Relaxed structures: amorphous SiO2/HfO2 with an oxide layer of 75% Ho and 25% B

Each slab has the added oxide between SiO2 below and HfO2 above. Learned potentials melted, quenched and relaxed it. DFT then relaxed only its middle, for up to 12 steps.

A slab (B2Hf24Ho6O108Si24), relaxed in r2SCAN:
164
Lattice="10.5 0 0 0 10.5 0 0 0 29" pbc="T T F"
O 8.869 8.301 5.208
O 10.175 5.834 5.329
O 0.759 0.532 5.465
O 0.396 3.266 5.511
O 6.502 7.397 5.455
O 6.655 10.052 5.458
O 6.299 2.237 5.594
O 8.28 4 5.609
O 0.887 8.255 5.769
Si 10.03 7.358 5.895
Si 7.415 8.677 5.852
Si 9.808 4.388 6.003
O 5.803 4.938 6.007
Si 6.811 3.659 6.201
Si 0.844 1.93 6.316
Si 6.358 0.833 6.439
Si 0.954 9.727 6.451
Si 6.037 6.415 6.65
O 2.39 1.992 6.879
O 2.43 9.941 7.119
O 4.859 0.7 7.155
O 7.738 0.859 7.337
O 4.779 7.23 7.292
O 10.222 1.77 7.515
O 9.678 7.114 7.459
O 7.6 8.695 7.494
O 10.159 9.803 7.473
Si 3.263 0.778 7.589
O 9.866 4.404 7.618
O 6.827 3.411 7.797
O 7.197 6.24 7.809
Si 9.21 0.554 7.984
Si 8.287 7.394 8.227
O 2.878 5.903 8.359
O 4.265 3.652 8.616
Si 3.914 7.117 8.635
Si 5.821 3.432 9.024
O 1.441 3.682 8.995
Si 10.348 4.164 9.126
Si 2.883 4.451 9.133
O 3.107 8.436 9.062
O 3.224 0.952 9.233
O 9.036 0.414 9.572
O 5.982 1.936 9.641
O 8.701 7.695 9.748
O 9.089 3.373 9.913
O 10.423 5.525 9.999
O 4.722 6.685 10.009
O 6.546 4.465 10.051
O 0.79 8.767 10.18
Si 2.366 8.522 10.501
O 3.157 4.715 10.701
Si 3.231 0.845 10.847
Si 9.873 8.2 10.761
Si 7.856 3.946 10.891
Si 8.797 0.293 11.167
Si 6.192 1.602 11.197
Si 3.84 6.075 11.289
O 3.116 9.758 11.287
O 2.634 7.231 11.439
O 7.187 0.36 11.469
O 1.977 1.518 11.594
Si 10.126 5.503 11.638
O 4.638 1.267 11.658
O 9.164 9.312 11.669
O 7.093 2.818 11.838
O 8.52 5.112 11.778
O 10.313 7.125 11.883
O 9.792 1.27 11.973
O 0.62 4.517 12.33
Si 0.76 1.173 12.725
O 4.529 5.741 12.662
O 1.116 10.109 13.178
O 0.891 2.162 13.941
Ho 3.188 10.178 13.894
O 4.426 8.344 14.028
O 9.845 6.163 14.107
Ho 0.662 7.834 14.155
Ho 0.711 4.347 14.418
O 2.044 6.271 14.611
Ho 4.112 5.967 14.703
B 5.581 8.316 14.749
O 4.062 1.581 14.752
O 6.202 7.097 14.967
B 4.053 2.925 15.159
O 5.33 3.473 15.366
O 2.928 3.697 15.412
Ho 8.304 6.343 15.441
O 6 9.474 15.422
O 2.24 9.16 15.499
O 9.275 4.17 15.616
Ho 5.94 1.171 15.849
O 9.745 8.165 15.827
O 7.31 2.432 17.123
O 0.733 2.549 17.264
O 0.736 5.07 17.329
O 4.2 5.179 17.314
O 7.6 7.782 17.344
O 4.261 7.903 17.279
O 7.613 10.377 17.299
O 4.38 10.497 17.277
O 4.226 2.572 17.423
O 7.595 5.11 17.369
Hf 2.619 9.209 17.396
Hf 9.519 3.782 17.467
Hf 9.302 9.094 17.495
O 0.645 10.091 17.509
Hf 2.44 3.714 17.58
Hf 5.878 3.831 17.673
Hf 5.956 8.971 17.669
O 2.183 7.548 18.567
Hf 0.64 1.134 18.828
Hf 4.126 6.482 18.818
O 9.606 7.535 18.777
Hf 7.638 1.202 18.889
O 9.355 2.266 18.907
Hf 0.676 6.273 18.932
Hf 7.66 6.421 18.9
Hf 4.174 1.222 18.955
O 2.394 2.315 19.099
O 5.934 2.373 19.22
O 5.9 7.547 19.161
O 2.466 5.042 19.317
O 9.405 5.026 19.3
O 5.9 5.066 19.331
O 2.539 10.298 19.268
O 5.933 10.265 19.325
O 9.337 10.292 19.343
O 0.665 0.933 20.993
O 4.169 0.928 20.992
O 7.674 0.932 20.996
O 0.669 6.184 21.005
O 4.171 6.179 21.001
O 7.677 6.181 21
O 0.672 3.657 21.201
O 4.169 3.652 21.19
O 7.674 3.655 21.195
O 0.673 8.904 21.192
O 4.174 8.902 21.187
O 7.677 8.904 21.19
Hf 2.422 4.771 21.488
Hf 5.921 4.77 21.481
Hf 9.423 4.773 21.489
Hf 2.424 10.019 21.472
Hf 5.925 10.019 21.476
Hf 9.425 10.023 21.479
Hf 0.671 2.181 22.583
Hf 4.17 2.181 22.578
Hf 7.671 2.184 22.582
Hf 0.674 7.437 22.587
Hf 4.175 7.435 22.582
Hf 7.676 7.435 22.583
O 2.419 0.888 22.943
O 5.921 0.888 22.948
O 9.421 0.891 22.953
O 2.423 3.33 23.015
O 5.918 3.33 23.005
O 9.421 3.332 23.015
O 2.424 6.142 22.959
O 5.926 6.139 22.953
O 9.423 6.143 22.963
O 2.427 8.584 23.006
O 5.925 8.582 23.004
O 9.425 8.586 23.01

A slab (B2Hf24Ho6O108Si24), relaxed in r2SCAN:
164
Lattice="10.5 0 0 0 10.5 0 0 0 29" pbc="T T F"
O 4.819 0.511 5.238
O 2.461 5.691 5.402
O 5.513 8.206 5.39
O 7.657 6.452 5.543
O 1.726 8.403 5.505
O 7.354 10.024 5.506
O 10.147 10.12 5.479
O 2.208 0.648 5.566
O 3.628 3.132 5.593
O 5.112 5.533 5.579
O 10.402 6.494 5.772
Si 5.764 9.775 5.834
Si 3.611 1.467 5.915
Si 3.704 4.766 6.005
Si 6.106 6.777 5.982
Si 1.471 6.856 6.04
Si 1.202 9.896 5.985
Si 8.765 9.824 6.323
Si 8.962 6.721 6.514
O 8.879 8.307 6.919
O 5.441 9.821 7.441
O 8.666 0.412 7.513
O 3.866 1.414 7.515
O 3.632 4.993 7.625
O 1.766 6.825 7.649
O 6.324 6.992 7.588
O 1.096 9.805 7.589
O 8.414 3.063 7.66
O 8.94 5.704 7.794
Si 5.03 0.634 8.332
Si 7.987 1.631 8.309
O 6.371 1.542 8.382
Si 3.048 6.274 8.47
Si 8.961 4.293 8.59
O 4.09 7.516 8.668
O 0.04 3.918 8.951
Si 5.664 7.396 9.001
Si 0.887 10.291 9.115
O 0.927 1.414 9.273
O 4.332 0.271 9.722
O 9.941 9.822 9.659
O 7.873 4.338 9.797
O 6.141 8.727 9.797
O 8.427 1.448 9.864
Si 1.002 2.93 9.864
O 2.578 3.258 9.978
O 2.97 5.724 9.965
O 6.132 6.296 10.07
O 1.86 9.505 10.128
O 5.171 4.05 10.58
Si 9.024 0.168 10.66
Si 3.535 4.385 10.717
Si 6.595 4.88 10.663
Si 6.551 9.123 11.302
O 8.069 9.555 11.277
Si 4.154 10.455 11.3
O 0.391 3.083 11.395
Si 1.947 8.777 11.593
O 3.613 8.911 11.741
O 1.399 7.31 11.828
O 5.691 10.383 11.838
O 9.706 0.804 11.963
O 3.209 0.993 12.027
O 7.276 5.09 12.134
O 3.193 4.602 12.245
Si 10.003 2.267 12.516
O 6.405 7.969 12.467
O 1.227 9.594 12.841
O 8.684 3.079 12.973
Si 8.412 4.68 13.245
O 9.873 5.394 13.315
Ho 1.756 4.125 13.614
Ho 0.182 7.465 13.625
B 7.189 8.117 13.613
O 8.537 8.158 13.707
Hf 2.224 0.738 13.787
O 0.522 2.122 13.757
Ho 4.296 7.683 14.082
O 3.01 2.512 14.317
O 3.548 9.762 14.439
O 5.115 5.782 14.491
O 7.657 4.9 14.685
O 2.083 6.771 14.813
O 6.506 8.314 14.78
Si 6.215 5.125 15.399
O 8.329 0.283 15.496
O 2.123 4.615 15.722
O 10.187 8.045 15.742
O 1.772 0.586 15.813
Hf 8.316 8.903 15.809
B 2.075 5.947 15.935
O 5.743 3.678 16.073
O 4.342 8.007 16.301
Ho 6.582 1.623 16.372
Hf 3.362 9.841 16.418
Ho 2.994 2.679 16.452
O 4.471 0.949 16.626
Ho 10.148 0.969 16.827
O 6.371 5.941 16.876
O 8.441 2.307 17.237
O 1.939 6.408 17.28
O 1.109 2.495 17.519
O 7.072 8.998 17.474
O 9.52 6.105 17.638
O 9.487 9.46 17.632
Hf 0.225 7.727 17.696
O 1.762 9.252 17.673
Hf 5.554 7.751 17.894
O 3.682 4.094 18.1
Hf 5.626 4.364 18.134
O 6.149 2.454 18.353
O 4.361 9.288 18.544
O 4.75 6.217 18.98
O 9.765 1.179 19.11
Hf 2.823 5.716 19.133
Hf 8.046 2.38 19.222
Hf 8.265 9.272 19.312
Hf 0.744 2.502 19.398
Hf 8.821 5.754 19.417
Hf 2.661 9.443 19.447
O 9.624 3.872 19.515
O 9.718 7.734 19.547
O 7.126 4.455 19.625
O 7.07 7.648 19.698
O 7.31 0.52 19.84
O 1.967 7.555 19.762
O 1.849 0.73 19.854
O 1.732 4.253 19.893
O 3.121 2.4 21.486
O 8.373 2.4 21.504
O 3.116 5.898 21.485
O 8.369 5.903 21.503
O 3.122 9.413 21.487
O 8.377 9.41 21.504
O 0.591 2.4 21.69
O 5.848 2.402 21.696
O 0.589 5.899 21.687
O 5.843 5.904 21.69
O 0.594 9.402 21.692
O 5.849 9.405 21.695
Hf 1.709 0.652 21.972
Hf 6.963 0.653 21.989
Hf 1.705 4.15 21.97
Hf 6.959 4.152 21.986
Hf 1.703 7.651 21.968
Hf 6.958 7.653 21.987
Hf 4.368 2.401 23.077
Hf 9.625 2.397 23.087
Hf 4.367 5.901 23.074
Hf 9.623 5.898 23.086
Hf 4.371 9.405 23.075
Hf 9.628 9.4 23.087
O 3.077 0.657 23.448
O 3.074 4.153 23.443
O 3.074 7.654 23.437
O 0.275 0.649 23.507
O 5.517 0.652 23.509
O 8.332 0.652 23.465
O 0.27 4.149 23.504
O 5.514 4.155 23.504
O 8.327 4.151 23.46
O 0.271 7.646 23.502
O 5.513 7.652 23.505
O 8.328 7.652 23.46

A slab (B2Hf24Ho6O108Si24), relaxed in r2SCAN:
164
Lattice="10.5 0 0 0 10.5 0 0 0 29" pbc="T T F"
O 3.032 5.545 5.288
O 1.016 7.548 5.322
O 3.666 2.724 5.365
O 10.329 9.98 5.513
O 8.821 7.913 5.589
O 4.324 0.111 5.749
O 6.169 8.656 5.713
O 1.853 0.997 5.896
O 9.912 2.078 6.009
O 6.963 6.157 5.953
Si 2.386 6.914 5.97
O 3.54 8.05 5.95
Si 10.304 8.427 5.991
Si 3.625 4.202 6.054
Si 3.38 1.358 6.216
Si 0.332 0.782 6.332
Si 7.364 7.682 6.256
Si 4.714 9.126 6.294
O 7.902 3.769 6.441
O 5.187 4.408 6.422
O 10.488 4.592 6.733
Si 6.7 4.818 6.799
Si 9.413 3.357 6.877
O 2.556 3.998 7.278
O 1.871 6.428 7.454
O 10.494 8.426 7.621
Si 1.29 4.928 7.689
O 3.558 1.579 7.823
O 0.295 0.471 7.935
O 7.48 7.823 7.856
O 4.841 9.188 7.895
O 9.469 2.91 8.437
O 6.757 5.049 8.41
Si 10.331 9.633 8.711
O 4.723 3.605 9.037
Si 4.243 2.043 9.196
O 0.875 4.669 9.204
Si 7.693 8.415 9.342
O 8.821 9.597 9.287
O 5.383 0.863 9.419
Si 5.016 9.776 9.384
Si 10.259 3.579 9.699
Si 5.757 4.628 9.668
O 0.918 9.494 9.929
O 6.312 8.98 9.981
O 3.638 9.427 10.179
O 8.258 7.233 10.316
O 3.242 1.955 10.392
O 9.153 4.529 10.444
O 4.85 5.685 10.547
O 0.403 2.607 10.735
O 6.648 3.832 10.79
Si 2.197 9.477 10.918
Si 8.056 4.067 11.478
Ho 2.198 2.839 11.883
O 2.331 5.68 11.895
Si 8.654 7.112 11.876
O 2.028 8.188 11.883
Si 4.048 5.593 12.017
O 10.249 6.874 12.041
O 2.222 0.16 12.052
O 7.921 5.533 12.394
O 8.476 2.879 12.476
Si 1.337 6.871 12.466
O 4.081 4.077 12.605
O 7.818 8.115 12.763
O 4.67 6.682 13.007
O 0.635 2.126 13.303
Si 3.065 0.125 13.468
Si 9.747 2.904 13.515
O 4.333 9.682 13.482
O 3.236 1.745 13.722
O 10.098 4.466 13.716
B 7.689 5.428 13.805
Ho 5.907 8.253 13.782
O 1.352 6.879 14.121
O 6.71 4.652 14.349
Ho 4.59 3.273 14.599
O 8.434 6.212 14.632
O 2.039 10.234 14.732
O 9.317 2.192 14.921
O 5.898 1.752 15.053
Ho 1.433 1.856 15.31
Hf 0.156 5.532 15.343
O 1.61 4.165 15.435
O 6.302 9.652 15.573
Ho 1.853 8.37 15.75
O 6.135 7.089 15.955
Si 6.112 0.664 16.154
Hf 7.352 5.451 16.233
O 10.224 7.805 16.191
O 3.334 2.616 16.29
O 9.233 4.55 16.44
Hf 9.01 2.483 16.83
O 3.626 8.163 16.892
O 9.955 0.476 17.102
O 7.423 1.022 17.083
O 7.055 3.637 17.143
Hf 5.486 8.547 17.152
O 4.971 0.295 17.346
O 0.555 2.683 17.39
O 1.034 5.691 17.358
Hf 2.366 3.9 17.457
O 3.967 5.144 17.553
Hf 9.631 9.051 17.574
O 1.201 9.285 17.942
O 7.59 8.98 18.131
O 7.545 5.945 18.199
O 2.701 2.239 18.896
Ho 0.659 1.128 18.971
O 8.716 2.347 18.96
O 5.538 7.572 18.996
B 2.078 8.923 18.953
Hf 7.54 0.619 19.126
Hf 7.349 3.947 19.079
O 9.596 7.604 19.116
Hf 4.36 1.182 19.172
Hf 0.457 6.071 19.205
Hf 4.011 6.19 19.171
O 6.035 2.256 19.297
O 2.278 7.617 19.303
Hf 7.552 7.383 19.473
O 2.252 4.996 19.647
O 2.548 10.058 19.626
O 9.354 4.887 19.719
O 9.337 10.263 19.667
O 5.709 4.962 19.776
O 5.818 10.205 19.768
O 7.584 0.946 21.338
O 0.574 0.95 21.334
O 4.081 0.952 21.329
O 0.57 6.198 21.335
O 4.079 6.197 21.331
O 7.575 6.197 21.334
O 0.574 3.673 21.523
O 4.077 3.676 21.524
O 7.574 3.669 21.523
O 0.578 8.925 21.526
O 4.082 8.927 21.514
O 7.584 8.922 21.526
Hf 2.325 4.793 21.816
Hf 5.828 4.794 21.818
Hf 9.323 4.792 21.816
Hf 2.331 10.045 21.812
Hf 5.835 10.045 21.813
Hf 9.331 10.045 21.823
Hf 0.576 2.209 22.915
Hf 4.078 2.21 22.913
Hf 7.576 2.208 22.919
Hf 0.575 7.459 22.915
Hf 4.078 7.462 22.908
Hf 7.577 7.457 22.916
O 2.333 0.921 23.28
O 5.829 0.921 23.282
O 9.331 0.92 23.295
O 2.325 3.362 23.343
O 5.826 3.362 23.348
O 9.325 3.36 23.344
O 2.326 6.173 23.28
O 5.828 6.171 23.287
O 9.325 6.168 23.287
O 2.331 8.612 23.337
O 5.826 8.613 23.338
O 9.328 8.61 23.351

A slab (B2Hf24Ho6O108Si24), relaxed in r2SCAN:
164
Lattice="10.5 0 0 0 10.5 0 0 0 29" pbc="T T F"
O 9.397 2.346 5.16
O 0.727 4.237 5.194
O 8.346 4.826 5.167
O 1.41 1.772 5.63
Si 9.644 3.925 5.562
O 10.32 10.194 5.651
O 3.377 3.662 5.837
O 6.551 6.678 5.774
Si 10.37 1.303 5.946
Si 1.814 3.294 6.04
O 2.364 9.515 6.155
Si 7.235 5.285 6.284
O 6.019 4.172 6.428
O 4.699 8.564 6.379
Si 0.819 9.331 6.606
O 4.219 6.012 6.698
Si 4.443 4.417 6.821
Si 5.361 7.169 6.766
O 0.429 7.787 6.934
O 9.6 4.135 7.149
Si 3.451 9.07 7.283
O 9.992 1.498 7.527
O 1.483 3.366 7.638
O 7.773 5.666 7.793
O 2.749 7.837 8.121
O 0.869 9.965 8.106
O 4.112 3.984 8.346
Si 0.24 4.218 8.267
Si 1.226 7.245 8.283
O 5.928 7.349 8.293
O 4.053 10.207 8.286
O 0.948 5.666 8.379
Si 10.428 0.563 8.781
Si 7.067 6.512 9.02
O 9.004 10.209 9.2
Si 4.624 4.819 9.71
O 0.077 3.729 9.795
O 6.175 5.378 9.816
O 7.943 7.681 9.756
O 6.265 9.794 9.805
Si 4.639 9.941 9.805
O 1.302 7.578 9.922
O 3.6 6.033 10.034
O 0.561 1.223 10.061
Si 7.876 9.36 10.104
O 3.81 8.693 10.514
O 4.14 0.804 10.583
Si 2.812 7.374 10.586
Si 0.696 2.625 10.841
O 4.602 3.597 10.76
Si 3.863 2.266 11.247
O 2.271 2.62 11.269
O 8.194 9.671 11.634
O 10.163 2.751 12.07
O 2.492 6.983 12.147
O 4.732 1.989 12.633
O 7.534 2.572 12.557
O 0.566 10.095 12.626
O 5.729 8.824 12.995
O 0.043 6.563 13.147
Si 9.013 3.006 13.173
Si 1.625 6.202 13.234
O 1.843 4.565 13.29
Si 6.122 2.48 13.417
Ho 9.098 10.348 13.388
Ho 4.451 10.358 13.644
O 7.916 6.841 13.705
O 9.095 4.467 13.905
Si 1.518 10.148 13.901
O 5.912 3.929 14.006
O 2.49 0.966 14.114
Si 9.272 6.103 14.064
O 2.641 8.977 14.077
O 9.239 1.937 14.353
O 6.144 1.24 14.481
Hf 6.525 8.056 14.506
Si 2.096 4.526 14.944
O 2.101 6.261 14.863
O 0.426 10.256 15.134
O 7.932 9.416 15.224
O 5.192 6.675 15.258
O 3.508 3.975 15.483
O 9.68 6.545 15.584
O 5.14 9.419 15.569
O 0.955 3.669 15.699
Hf 5.386 4.78 15.694
Ho 3.315 8.014 15.987
Ho 1.909 1.557 16.192
Ho 9.234 3.09 16.354
O 7.334 4.405 16.428
Hf 6.424 0.357 16.467
O 8.215 1.124 16.794
Ho 9.607 9.954 16.766
B 9.737 6.593 16.945
O 2.454 9.834 17.013
O 0.1 1.592 17.369
O 5.701 1.902 17.412
O 9.631 5.406 17.635
O 2.754 6.773 17.583
O 9.862 7.765 17.637
O 5.153 5.022 17.699
O 2.912 1.659 18.06
O 6.868 6.973 18.074
Hf 7.224 5.034 18.335
O 6.381 10.064 18.388
O 8.809 3.328 18.698
B 4.813 4.357 18.838
Hf 2.798 10.138 18.921
O 9.954 10.092 18.886
O 4.197 8.733 19.166
Hf 6.252 1.508 19.301
Hf 9.947 1.57 19.333
O 3.539 4.32 19.275
O 5.913 3.692 19.39
Hf 2.955 7.01 19.45
Hf 6.241 8.121 19.519
O 0.809 3.289 19.613
Hf 10.044 4.811 19.572
O 1.593 8.66 19.594
Hf 2.67 2.608 19.719
Hf 9.988 8.299 19.685
O 4.428 1.015 20.037
O 0.987 6.156 20.016
O 8.104 8.559 20.035
O 1.371 0.877 20.077
O 8.101 1.102 20.072
O 8.311 5.697 20.052
O 4.842 6.441 20.08
O 2.916 2.184 21.699
O 6.416 2.186 21.7
O 9.91 2.188 21.702
O 2.916 7.435 21.711
O 6.417 7.438 21.713
O 9.909 7.439 21.714
O 2.918 4.91 21.903
O 6.42 4.911 21.905
O 9.918 4.912 21.907
O 2.918 10.157 21.897
O 6.419 10.157 21.9
O 9.917 10.159 21.9
Hf 1.168 0.773 22.183
Hf 4.669 0.772 22.183
Hf 8.167 0.775 22.185
Hf 1.168 6.025 22.197
Hf 4.67 6.024 22.196
Hf 8.168 6.028 22.2
Hf 2.918 3.435 23.285
Hf 6.419 3.435 23.288
Hf 9.918 3.436 23.289
Hf 2.918 8.691 23.292
Hf 6.418 8.69 23.294
Hf 9.917 8.692 23.295
O 1.167 2.142 23.653
O 4.668 2.141 23.655
O 8.166 2.143 23.66
O 1.171 4.583 23.72
O 4.668 4.582 23.718
O 8.17 4.584 23.721
O 1.165 7.396 23.667
O 4.667 7.395 23.668
O 8.165 7.396 23.675
O 1.169 9.838 23.714
O 4.667 9.838 23.715
O 8.168 9.839 23.717

A slab (B2Hf24Ho6O108Si24), relaxed in r2SCAN:
164
Lattice="10.5 0 0 0 10.5 0 0 0 29" pbc="T T F"
O 9.19 0.723 5.19
O 6.332 1.3 5.169
O 3.861 0.31 5.333
O 1.359 10.039 5.416
O 3.289 8.157 5.596
O 3.444 5.372 5.749
Si 7.74 1.018 5.943
Si 4.929 1.329 6.023
Si 2.856 9.693 5.979
Si 10.483 0.13 6.061
O 4.402 2.863 6.103
Si 3.821 6.833 6.375
O 5.456 6.79 6.392
O 1.947 3.514 6.748
Si 3.469 4.04 6.698
O 7.414 4.981 6.662
O 7.447 10.14 6.725
O 8.003 7.577 6.758
O 0.426 1.409 6.931
O 7.867 2.301 6.93
O 9.841 3.925 6.896
O 9.927 9.384 6.934
Si 6.879 6.454 7.087
Si 0.567 2.962 7.322
Si 8.284 3.799 7.358
Si 8.409 9.022 7.363
O 5.157 0.792 7.556
O 3.045 9.826 7.609
O 3.082 6.84 7.853
O 3.98 4.497 8.203
O 5.314 8.679 8.377
Si 4.472 10.071 8.382
O 6.716 6.516 8.706
O 0.556 2.949 8.941
O 8.104 3.951 8.95
O 8.279 9.181 8.955
Si 3.474 5.806 9.054
Si 5.774 7.552 9.495
O 4.164 10.497 9.9
O 2.239 5.369 10.007
O 4.5 6.677 9.993
O 1.736 1.064 10.28
Si 0.576 2.175 10.326
Si 7.44 3.787 10.44
Si 8.147 8.911 10.53
O 5.968 4.37 10.65
O 9.735 1.384 10.704
O 6.714 8.111 10.721
O 7.492 2.155 10.805
B 8.403 1.164 10.903
Si 3.158 0.696 10.958
O 9.421 8.016 11.049
O 8.03 10.36 11.252
O 3.792 2.099 11.431
O 0.808 3.417 11.361
Si 1.676 4.793 11.406
O 8.264 4.618 11.599
O 0.558 5.88 11.955
O 2.881 10.158 12.146
Si 10.411 7.387 12.179
O 2.898 4.419 12.404
Ho 6.077 5.369 12.528
O 1.102 8.349 12.601
Si 3.627 2.979 12.783
O 4.807 7.076 12.886
O 5.132 3.497 13.24
Si 1.96 9.55 13.335
O 9.345 7.059 13.406
Ho 9.342 4.472 13.451
O 3.069 2.073 13.936
O 0.869 0.034 13.967
O 7.423 3.773 14.138
O 0.03 3.005 14.164
O 6.15 1.215 14.358
Si 6.14 2.841 14.433
O 2.996 9.086 14.509
Hf 4.4 7.485 14.694
O 6.144 6.195 15.03
Si 9.702 7.165 15.032
O 2.988 6.163 15.14
O 0.731 6.716 15.051
Ho 7.485 10.174 15.222
Hf 0.315 1.459 15.258
B 1.742 5.824 15.521
O 8.786 5.878 15.54
Ho 3.99 1.022 15.584
O 8.942 1.062 15.642
O 9.111 8.527 15.621
O 5.582 8.966 15.618
O 5.326 3.076 15.798
Si 7.241 6.004 16.167
O 2.045 1.721 16.293
O 1.371 4.767 16.272
O 7.191 4.742 17.202
O 7.236 7.193 17.323
O 7.381 9.783 17.425
O 0.305 10.145 17.355
O 3.852 10.062 17.354
O 0.115 2.53 17.495
O 3.94 7.405 17.526
O 3.987 2.108 17.615
O 7.251 2.275 17.626
Hf 2.204 3.377 17.552
O 3.849 4.626 17.622
O 0.228 7.456 17.611
Ho 2.074 8.799 17.715
Hf 5.479 8.802 17.73
Hf 9.239 8.894 17.838
Hf 5.523 3.442 17.87
Hf 8.876 3.354 17.875
O 9.129 5.067 18.919
Hf 0.383 0.954 19.03
O 1.84 4.984 19.003
Hf 3.766 6.075 19.039
Ho 7.296 0.763 19.149
Hf 3.807 0.824 19.153
Hf 0.343 6.24 19.175
Hf 7.268 6.179 19.175
O 5.65 4.997 19.304
O 5.437 10.132 19.275
O 9.259 10.239 19.328
O 2.042 10.269 19.312
O 2.055 2.318 19.44
O 5.684 7.534 19.492
O 8.947 7.582 19.53
O 5.477 2.286 19.608
O 9.097 2.356 19.564
O 2.099 7.476 19.553
O 0.315 1.167 21.229
O 3.811 1.168 21.231
O 7.314 1.168 21.23
O 0.315 6.418 21.233
O 3.812 6.417 21.234
O 7.311 6.419 21.234
O 0.312 3.689 21.422
O 3.813 3.69 21.426
O 7.313 3.69 21.424
O 0.312 8.939 21.424
O 3.816 8.942 21.423
O 7.312 8.939 21.427
Hf 2.062 2.572 21.715
Hf 5.562 2.573 21.715
Hf 9.063 2.572 21.714
Hf 2.064 7.822 21.717
Hf 5.561 7.821 21.72
Hf 9.063 7.822 21.718
Hf 0.313 5.155 22.812
Hf 3.812 5.156 22.815
Hf 7.313 5.156 22.813
Hf 0.313 10.407 22.811
Hf 3.814 10.407 22.812
Hf 7.313 10.405 22.813
O 2.061 1.196 23.187
O 5.564 1.19 23.182
O 9.062 1.192 23.183
O 2.06 4.004 23.241
O 5.564 4 23.244
O 9.063 4.002 23.242
O 2.062 6.446 23.19
O 5.56 6.441 23.189
O 9.063 6.443 23.187
O 5.562 9.25 23.249
O 2.064 9.256 23.24
O 9.063 9.252 23.245

A slab (B2Hf24Ho6O108Si24), relaxed in r2SCAN:
164
Lattice="10.5 0 0 0 10.5 0 0 0 29" pbc="T T F"
O 3.067 4.83 5.203
O 5.625 4.54 5.322
O 4.667 7.1 5.271
O 2.52 8.545 5.398
O 5.421 1.825 5.583
O 1.335 2.779 5.612
Si 4.436 5.567 5.717
O 0.04 7.7 5.732
O 4.965 9.688 5.715
O 0.708 10.421 5.655
O 9.241 5.176 5.843
Si 4.02 8.399 6.007
O 3.071 0.876 6.104
O 7.597 3.036 6.082
Si 1.106 8.886 6.115
Si 1.522 1.25 6.218
Si 5.995 3.208 6.187
Si 2.011 4.146 6.245
Si 4.64 0.647 6.349
Si 10.241 6.297 6.51
O 1.077 5.396 6.699
Si 8.636 4.002 6.812
O 4.352 5.691 7.337
O 9.753 3.099 7.553
O 2.792 3.655 7.598
O 3.855 8.33 7.637
O 5.402 3.393 7.712
O 1.316 8.785 7.742
O 1.115 1.322 7.763
O 5.012 0.699 7.933
O 9.558 6.74 7.93
O 7.817 4.798 7.969
Si 4.153 4.334 8.196
Si 10.461 2.067 8.571
Si 2.661 8.774 8.659
Si 8.626 5.834 8.898
O 9.279 0.978 9.092
Si 4.95 0.318 9.471
O 3.546 9.913 9.52
O 4.108 4.679 9.733
O 7.763 6.871 9.787
O 2.407 7.659 9.783
O 6.594 10.476 9.835
O 0.539 2.906 9.868
O 9.259 4.781 9.915
Si 8.252 0.212 10.151
O 1.113 5.584 10.341
O 4.584 1.544 10.446
Si 0.154 4.338 10.537
O 8.792 9.172 10.502
O 6.609 3.353 10.924
Si 1.937 6.818 11.073
Si 8.217 7.756 11.055
Si 4.274 5.022 11.303
Si 5.353 2.518 11.493
O 8.385 0.976 11.566
O 5.565 5.978 11.585
O 3.048 5.902 11.829
O 9.2 6.852 12.015
O 6.925 8.187 11.992
O 4.265 3.604 12.062
O 10.215 4.234 12.133
O 1.244 7.713 12.181
O 4.296 8.203 12.421
Ho 7.931 2.963 12.517
Si 5.628 7.265 12.556
O 6.011 1.721 12.72
Si 9.641 5.589 12.971
Ho 7.099 10.385 13.123
B 4.093 9.066 13.484
O 8.32 4.967 13.631
O 5.041 10.016 13.708
O 0.242 5.901 14.128
O 5.896 6.927 14.085
O 8.016 1.511 14.274
Ho 1.136 8.034 14.289
O 3.177 8.915 14.492
O 9.833 9.053 14.84
O 6.535 3.571 15.088
O 7.178 9.332 15.097
Ho 6.991 5.612 15.311
O 3.43 4.862 15.387
Si 7.21 2.191 15.503
Ho 1.35 4.948 15.795
Si 8.578 8.966 15.841
Ho 5.065 9.606 15.868
O 6.006 1.222 16.176
O 1.659 6.988 16.232
O 8.418 7.323 16.287
B 4.013 5.336 16.481
O 8.396 2.474 16.599
O 5.223 5.949 16.682
O 8.735 9.897 17.184
O 3.792 0.157 17.73
O 0.619 2.753 17.691
O 3.224 5.222 17.691
O 6.077 9.113 17.73
O 0.317 5.354 17.79
O 0.657 0.229 17.871
Hf 9.286 1.305 17.899
O 3.804 2.733 17.873
O 7.467 5.314 17.856
O 3.907 7.757 18.048
Hf 5.43 1.479 18.126
Hf 9.128 6.608 18.073
Hf 2.176 1.568 18.293
Hf 2.023 6.92 18.252
Hf 5.887 7.051 18.427
O 0.118 7.889 18.443
O 7.357 1.103 18.577
O 7.842 7.741 19.049
O 5.727 3.126 19.34
O 9.132 2.924 19.377
Hf 0.387 4.067 19.385
Hf 3.832 4.172 19.392
Hf 3.955 9.31 19.436
Hf 7.241 9.667 19.358
Hf 7.489 4.093 19.47
Hf 0.519 9.537 19.471
O 2.173 8.343 19.73
O 9.212 0.002 19.841
O 2.132 3.002 19.764
O 5.496 5.577 19.814
O 2.183 0.341 19.92
O 5.417 0.334 19.876
O 2.066 5.548 19.866
O 9.172 5.457 19.887
O 5.57 8.276 20.033
O 7.353 9.632 21.549
O 0.354 4.383 21.552
O 3.851 4.381 21.553
O 7.351 4.382 21.552
O 0.353 9.633 21.55
O 3.851 9.631 21.551
O 0.354 1.66 21.745
O 3.853 1.659 21.746
O 7.352 1.658 21.744
O 0.353 6.909 21.745
O 3.853 6.907 21.748
O 7.354 6.908 21.744
Hf 2.102 0.546 22.035
Hf 5.602 0.545 22.034
Hf 9.103 0.546 22.033
Hf 2.102 5.795 22.037
Hf 5.603 5.795 22.037
Hf 9.103 5.795 22.036
Hf 0.354 3.131 23.134
Hf 3.853 3.13 23.136
Hf 7.353 3.13 23.135
Hf 0.353 8.382 23.135
Hf 3.854 8.381 23.136
Hf 7.354 8.381 23.132
O 2.1 4.426 23.512
O 5.602 4.427 23.511
O 9.103 4.424 23.508
O 2.101 9.676 23.509
O 5.604 9.676 23.508
O 9.101 9.675 23.506
O 2.104 1.984 23.559
O 5.603 1.985 23.559
O 9.102 1.984 23.558
O 2.103 7.234 23.561
O 5.604 7.236 23.558
O 9.103 7.234 23.56
